Relaxed point defects in Sr3P2O8 (R-3m)

Each is one defect in a periodic cell, named by the atoms that it adds and removes. Nearby atoms may have rearranged, and its site needn't be the most stable one. Unless it was free, the lattice is the bulk crystal's, which may come from another functional.

P in place of one O atom (O47P13Sr18, charge +2, atomic moments summing to 0.6 μB), loosely relaxed in r2SCAN:
78
Lattice="-2.6953 -7.7806 6.6073 -8.0859 1.5561 6.6073 -8.0859 -1.5561 -6.6073" pbc="T T T"
O -9.554 -2.392 -4.683
Sr -7.975 -1.491 -2.943
O -6.666 -3.896 -2.068
O -9.472 -3.839 -2.136
O -10.744 -1.614 -2.128
O -5.468 -1.668 -1.994
O -11.93 -3.773 -1.601
P -10.628 -3.025 -1.597
P -5.478 -3.121 -1.461
P -8.621 -1.869 -0.225
O -10.631 -6.042 -0.105
O -13.228 -1.504 -0.097
Sr -7.987 -4.936 -0.024
O -10.08 -2.715 -0.012
O -2.838 -1.57 -0.042
O -5.629 -3.091 0.068
P -10.733 -6.149 1.413
P -13.379 -1.548 1.421
P -2.752 -1.57 1.483
O -10.776 -7.632 1.843
P -8.179 -1.61 1.827
O -14.683 -0.84 1.85
O -12.002 -5.432 1.926
O -13.395 -3.007 1.927
O -14.937 -5.526 2.026
O -9.487 -5.479 2.036
O -6.637 -5.496 2.009
O -2.736 -3.018 2.019
O -6.871 -0.857 1.969
O -12.174 -0.81 2.048
O -3.996 -0.859 2.064
O -8.121 -3.063 2.269
O -9.407 -0.836 2.272
Sr -8.027 -7.751 2.508
Sr -13.492 -7.737 2.479
Sr -16.143 -3.153 2.487
Sr -5.408 -3.17 2.512
Sr -10.842 -3.144 2.676
Sr -13.484 -4.674 4.082
Sr -2.687 -4.673 4.092
Sr -5.389 0.008 4.109
Sr -8.122 -4.731 4.169
Sr -10.837 0.01 4.167
O -12.091 -6.94 4.541
O -14.942 -6.966 4.566
O -9.563 -7.017 4.629
O -6.647 -6.93 4.619
O -4.129 -6.944 4.618
O -16.197 -4.792 4.56
O -5.364 -4.752 4.596
O -6.798 -2.265 4.618
O -8.07 -0.11 4.637
O -10.784 -4.808 4.716
O -12.253 -2.274 4.723
O -9.33 -2.296 4.713
P -16.184 -6.232 5.109
P -5.379 -6.201 5.13
P -10.83 -6.296 5.152
P -8.056 -1.558 5.177
O -13.529 -4.704 6.546
Sr -7.988 -7.761 6.611
Sr -13.652 -7.562 6.589
O -16.093 -6.173 6.643
O -8.076 -4.688 6.568
Sr -5.538 -3.196 6.626
Sr -10.76 -3.101 6.633
Sr -8.131 1.523 6.566
O -10.887 -6.421 6.68
O -5.391 -6.183 6.66
O -7.995 -1.539 6.703
P -13.47 -4.667 8.079
P -8.109 -4.697 8.097
O -8.117 -6.153 8.605
O -13.474 -6.112 8.622
O -9.371 -3.969 8.601
O -12.207 -3.937 8.562
Sr -10.806 -6.199 9.132
O -9.372 -5.409 11.267

P in place of one O atom (O47P13Sr18, charge +4, atomic moments summing to 0.6 μB), loosely relaxed in r2SCAN:
78
Lattice="-2.6953 -7.7806 6.6073 -8.0859 1.5561 6.6073 -8.0859 -1.5561 -6.6073" pbc="T T T"
O -9.222 -2.345 -5.054
O -10.927 -2.091 -2.785
Sr -7.911 -1.558 -2.468
O -9.472 -3.92 -1.967
O -6.607 -3.852 -1.894
O -5.345 -1.686 -1.936
P -10.781 -3.272 -1.577
P -5.325 -3.134 -1.399
O -2.844 -1.478 -0.273
O -10.83 -2.61 -0.245
O -13.656 -1.405 -0.051
Sr -10.466 -8.932 -0.005
O -10.743 -6.166 -0.041
Sr -7.993 -4.766 0.012
O -7.922 -1.508 -0.018
Sr -5.444 -0.018 -0.006
O -5.27 -3.135 0.134
P -1.858 -1.827 0.759
P -10.739 -6.14 1.498
P -8.04 -1.557 1.5
P -13.508 -1.514 1.462
O -13.497 -3.002 1.894
O -12.199 -0.845 1.932
O -10.732 -7.581 2.044
O -6.674 -5.569 1.981
O -14.957 -5.487 1.971
O -12.018 -5.423 1.993
O -9.499 -5.39 1.997
O -8.099 -3.024 1.999
O -2.696 -2.558 1.99
O -9.306 -0.818 1.985
O -6.792 -0.883 2.144
O -14.707 -0.791 2.105
Sr -10.794 -3.051 2.426
Sr -8.069 -7.747 2.526
Sr -13.429 -7.539 2.469
Sr -5.651 -3.339 2.54
P -3.564 -1.205 2.497
Sr -15.918 -3.205 2.7
Sr -10.887 0.042 3.937
Sr -2.698 -4.809 4.109
Sr -13.376 -4.631 4.128
Sr -8.199 -4.732 4.156
Sr -5.691 0.087 4.233
O -12.026 -7.11 4.622
O -14.852 -7.035 4.633
O -6.659 -7.005 4.643
O -10.839 -4.878 4.567
O -16.01 -4.781 4.602
O -5.531 -4.772 4.587
O -3.914 -2.554 4.649
O -12.197 -2.333 4.625
O -9.475 -2.289 4.61
O -9.508 -7.001 4.655
O -4.126 -6.869 4.678
O -8.297 -0.027 4.804
P -10.805 -6.315 5.138
P -16.071 -6.225 5.115
P -5.44 -6.213 5.156
O -7.027 -2.158 5.169
P -8.364 -1.482 5.22
Sr -13.441 -7.716 6.647
O -16.155 -6.197 6.647
O -13.421 -4.68 6.556
O -8.236 -4.599 6.562
Sr -10.904 -3.432 6.558
Sr -5.389 -3.318 6.633
O -10.837 -6.231 6.667
O -5.46 -6.12 6.687
O -8.89 -1.379 6.88
P -13.468 -4.689 8.084
P -8.157 -4.654 8.086
O -13.432 -6.136 8.602
O -8.121 -6.12 8.584
O -12.243 -3.915 8.634
O -9.393 -3.904 8.651
Sr -10.832 -6.233 9.103
O -9.268 -5.342 11.155

P in place of one O atom (O47P13Sr18, charge -2, atomic moments summing to 0.5 μB), loosely relaxed in r2SCAN:
78
Lattice="-2.6953 -7.7806 6.6073 -8.0859 1.5561 6.6073 -8.0859 -1.5561 -6.6073" pbc="T T T"
O -9.532 -2.388 -4.67
Sr -8.083 -1.531 -2.824
O -6.572 -3.9 -2.052
O -10.865 -1.7 -2.063
O -5.296 -1.697 -2.062
O -9.602 -3.905 -2.037
P -10.846 -3.148 -1.521
P -5.322 -3.149 -1.539
P -8.111 -1.559 -0.208
O -10.851 -6.272 -0.135
O -13.454 -1.59 -0.09
O -2.684 -1.563 -0.105
Sr -10.778 -9.251 -0.019
Sr -13.481 -4.622 -0.003
Sr -8.06 -4.528 -0.001
O -10.926 -3.181 0.006
O -5.214 -3.209 -0.015
Sr -10.656 -0.097 -0.005
Sr -5.506 -0.104 0.011
P -10.806 -6.21 1.389
P -13.453 -1.56 1.431
P -2.702 -1.569 1.413
P -7.953 -1.633 1.786
O -10.807 -7.653 1.943
O -12.053 -5.482 1.93
O -9.535 -5.496 1.874
O -6.669 -5.534 1.939
O -2.69 -3.019 1.941
O -14.7 -0.795 1.928
O -12.188 -0.838 1.937
O -3.959 -0.838 1.929
O -14.906 -5.492 2.035
O -13.484 -3.001 1.977
O -9.288 -0.857 2.288
O -8.215 -3.082 2.41
O -6.829 -0.665 2.39
Sr -13.532 -7.783 2.507
Sr -8.035 -7.758 2.497
Sr -10.728 -3.093 2.484
Sr -5.457 -3.081 2.472
Sr -16.18 -3.141 2.577
Sr -2.764 -4.659 4.041
Sr -13.454 -4.665 4.067
Sr -10.74 -0.038 4.11
Sr -5.387 0.011 4.145
Sr -8.081 -4.667 4.176
O -10.761 -4.721 4.539
O -12.16 -2.326 4.508
O -4.02 -2.316 4.544
O -4.149 -6.951 4.603
O -12.061 -6.852 4.569
O -9.519 -6.893 4.56
O -5.433 -4.788 4.649
O -6.665 -6.979 4.665
O -14.91 -6.941 4.671
O -16.16 -4.754 4.668
O -6.845 -2.263 4.742
O -8.104 -0.077 4.817
O -9.361 -2.253 4.865
P -10.777 -6.169 5.092
P -16.182 -6.215 5.165
P -5.405 -6.242 5.166
P -8.079 -1.537 5.315
O -13.422 -4.649 6.517
O -10.76 -6.07 6.621
O -8.025 -4.62 6.562
Sr -10.894 -3.163 6.602
O -16.259 -6.256 6.688
O -5.346 -6.25 6.692
O -7.977 -1.548 6.839
P -13.476 -4.681 8.043
P -8.074 -4.651 8.08
O -13.478 -6.141 8.548
O -8.068 -6.112 8.574
O -12.243 -3.952 8.615
O -9.341 -3.931 8.59
Sr -10.781 -6.281 9.119
O -9.344 -5.372 11.193

P in place of one Sr atom (O48P13Sr17, charge +3), loosely relaxed in r2SCAN:
78
Lattice="-2.6953 -7.7806 6.6073 -8.0859 1.5561 6.6073 -8.0859 -1.5561 -6.6073" pbc="T T T"
Sr -8.089 -1.563 -2.362
O -6.689 -3.914 -2.019
O -9.474 -3.785 -2.03
O -5.498 -1.71 -2.034
O -10.709 -1.63 -2.026
P -5.432 -3.162 -1.5
P -10.753 -3.089 -1.5
O -10.83 -5.893 -0.29
O -3.006 -1.762 -0.299
O -13.168 -1.69 -0.29
Sr -8.099 -4.68 0.018
O -5.445 -3.17 0.028
O -10.746 -3.09 0.032
O -8.085 -1.609 -0.009
Sr -5.364 -0.014 -0.009
O -10.806 -7.969 1.138
P -10.795 -6.336 1.137
P -13.57 -1.5 1.137
P -2.592 -1.507 1.116
O -14.991 -0.698 1.135
O -1.182 -0.692 1.081
P -8.115 -1.588 1.515
O -9.536 -5.854 1.861
O -12.022 -5.805 1.898
O -13.738 -2.846 1.858
O -2.388 -2.815 1.88
O -12.53 -0.669 1.901
O -3.632 -0.662 1.857
O -6.602 -5.458 2.049
O -6.845 -0.864 2.035
O -9.369 -0.82 2.004
O -14.948 -5.532 2.063
O -8.155 -3.037 2.07
Sr -10.824 -3.168 2.443
Sr -5.374 -3.119 2.432
Sr -13.572 -7.715 2.61
Sr -7.983 -7.7 2.624
Sr -16.16 -3.24 2.612
Sr -2.697 -4.542 3.981
Sr -10.881 -0.079 3.977
Sr -5.302 -0.076 3.984
Sr -13.486 -4.674 4.164
Sr -8.05 -4.604 4.155
O -10.713 -4.747 4.53
O -12.265 -2.328 4.544
O -3.918 -2.25 4.535
O -9.507 -6.968 4.577
O -12.031 -6.918 4.582
O -15.243 -7.118 4.702
O -6.346 -7.125 4.729
O -5.126 -4.954 4.697
O -6.832 -1.993 4.734
O -9.316 -1.94 4.699
O -16.481 -4.962 4.756
P -10.752 -6.197 5.085
O -17.689 -7.093 5.511
O -3.88 -7.099 5.455
P -16.271 -6.292 5.48
P -5.292 -6.279 5.455
P -8.079 -1.455 5.458
O -8.056 0.178 5.45
Sr -13.536 -7.769 6.606
O -10.754 -6.178 6.609
O -8.115 -4.689 6.565
O -13.43 -4.631 6.566
Sr -10.752 -3.083 6.578
Sr -5.38 -3.139 6.602
P -8.087 1.553 6.601
O -15.833 -6.093 6.897
O -5.663 -6.038 6.883
O -8.101 -1.888 6.887
P -8.111 -4.695 8.097
P -13.433 -4.623 8.094
O -8.153 -6.157 8.616
O -13.364 -6.071 8.642
O -9.389 -4.002 8.633
O -12.175 -3.866 8.601
Sr -10.777 -6.218 8.96

P in place of one Sr atom (O48P13Sr17, charge +4, atomic moments summing to 0.9 μB), loosely relaxed in r2SCAN:
78
Lattice="-2.6953 -7.7806 6.6073 -8.0859 1.5561 6.6073 -8.0859 -1.5561 -6.6073" pbc="T T T"
Sr -8.089 -1.564 -2.353
O -6.687 -3.917 -2.027
O -9.482 -3.794 -2.037
O -5.491 -1.712 -2.036
O -10.721 -1.635 -2.026
P -5.43 -3.166 -1.507
P -10.761 -3.097 -1.512
O -10.831 -5.893 -0.292
O -3.009 -1.762 -0.295
O -13.158 -1.686 -0.294
Sr -8.079 -4.655 0.02
O -5.444 -3.176 0.022
O -10.755 -3.103 0.021
O -8.087 -1.615 -0.001
Sr -5.391 -0.023 -0.009
O -10.805 -7.978 1.14
P -10.792 -6.356 1.13
P -13.58 -1.486 1.128
P -2.576 -1.497 1.114
O -14.996 -0.693 1.137
O -1.174 -0.69 1.092
P -8.119 -1.587 1.523
O -9.534 -5.863 1.85
O -13.737 -2.834 1.848
O -12.014 -5.817 1.893
O -2.381 -2.809 1.876
O -12.537 -0.659 1.891
O -3.621 -0.659 1.856
O -6.847 -0.867 2.041
O -9.373 -0.823 2.013
O -14.939 -5.525 2.074
O -6.604 -5.457 2.056
O -8.159 -3.036 2.08
Sr -10.823 -3.166 2.443
Sr -5.382 -3.122 2.431
Sr -13.564 -7.711 2.623
Sr -7.983 -7.699 2.634
Sr -16.152 -3.235 2.623
Sr -2.705 -4.543 3.973
Sr -10.881 -0.081 3.968
Sr -5.309 -0.085 3.971
Sr -13.477 -4.669 4.166
Sr -8.049 -4.604 4.157
O -10.708 -4.748 4.519
O -12.263 -2.33 4.538
O -3.926 -2.256 4.525
O -9.502 -6.964 4.567
O -12.028 -6.915 4.573
O -15.256 -7.123 4.705
O -6.34 -7.132 4.738
O -5.127 -4.965 4.708
O -6.84 -1.982 4.74
O -9.319 -1.93 4.709
O -16.489 -4.968 4.758
P -10.748 -6.197 5.075
O -8.057 0.186 5.447
O -17.698 -7.096 5.501
O -3.877 -7.105 5.452
P -16.289 -6.301 5.481
P -5.282 -6.293 5.464
P -8.082 -1.437 5.464
Sr -13.506 -7.76 6.607
O -10.751 -6.174 6.6
O -8.107 -4.676 6.576
O -13.43 -4.624 6.573
Sr -10.772 -3.108 6.573
Sr -5.38 -3.136 6.601
P -8.088 1.552 6.6
O -15.833 -6.09 6.892
O -5.672 -6.041 6.887
O -8.102 -1.892 6.889
P -8.101 -4.686 8.109
P -13.435 -4.62 8.102
O -8.14 -6.151 8.617
O -13.371 -6.069 8.645
O -9.38 -3.993 8.641
O -12.177 -3.864 8.609
Sr -10.779 -6.22 8.949

P in place of one Sr atom (O48P13Sr17, charge +2, atomic moments summing to 0.9 μB), loosely relaxed in r2SCAN:
78
Lattice="-2.6953 -7.7806 6.6073 -8.0859 1.5561 6.6073 -8.0859 -1.5561 -6.6073" pbc="T T T"
Sr -8.086 -1.563 -2.421
O -6.681 -3.886 -2.041
O -9.478 -3.794 -2.04
O -5.476 -1.693 -2.019
O -10.713 -1.633 -2.039
P -10.742 -3.085 -1.491
P -5.429 -3.148 -1.49
O -10.818 -5.911 -0.223
O -13.182 -1.664 -0.224
O -2.991 -1.729 -0.243
Sr -8.083 -4.648 0.004
O -5.473 -3.168 0.039
O -10.704 -3.062 0.039
O -8.068 -1.576 -0.031
Sr -10.816 -0.003 -0.004
P -10.788 -6.261 1.238
P -13.504 -1.534 1.239
P -2.655 -1.532 1.209
O -1.271 -0.729 1.323
O -10.796 -7.86 1.381
O -14.896 -0.754 1.393
P -8.097 -1.57 1.496
O -9.526 -5.711 1.923
O -13.622 -2.92 1.903
O -2.505 -2.884 1.921
O -3.757 -0.725 1.915
O -12.025 -5.675 1.951
O -14.95 -5.528 2.016
O -6.61 -5.477 2.011
O -8.129 -3.023 2.033
O -6.833 -0.85 2.032
O -9.348 -0.811 2.004
O -12.401 -0.74 1.963
Sr -16.164 -3.186 2.549
Sr -10.803 -3.133 2.477
Sr -5.37 -3.119 2.474
Sr -13.536 -7.745 2.559
Sr -8.03 -7.742 2.57
Sr -2.691 -4.594 4.04
Sr -5.345 -0.052 4.041
Sr -10.832 -0.04 4.031
Sr -13.488 -4.672 4.123
Sr -8.063 -4.646 4.121
O -9.524 -6.978 4.573
O -12.039 -6.935 4.579
O -10.735 -4.764 4.567
O -12.255 -2.313 4.583
O -3.918 -2.251 4.584
O -9.336 -2.084 4.633
O -15.12 -7.058 4.654
O -6.471 -7.049 4.666
O -16.36 -4.892 4.708
O -5.239 -4.875 4.657
O -6.837 -2.131 4.677
P -10.768 -6.218 5.101
O -3.974 -7.04 5.211
O -8.063 0.063 5.191
O -17.604 -7.044 5.277
P -8.091 -1.53 5.348
P -16.21 -6.261 5.389
P -5.357 -6.243 5.359
Sr -8.084 -7.781 6.602
P -2.698 -7.778 6.607
O -10.767 -6.221 6.628
O -8.16 -4.718 6.558
O -13.399 -4.638 6.556
Sr -10.76 -3.111 6.589
Sr -5.38 -3.138 6.601
O -15.851 -6.109 6.842
O -5.654 -6.059 6.821
O -8.122 -1.87 6.812
P -8.123 -4.699 8.089
P -13.433 -4.64 8.084
O -8.149 -6.152 8.632
O -13.384 -6.09 8.629
O -9.387 -3.993 8.643
O -12.18 -3.896 8.622
Sr -10.782 -6.224 9.017
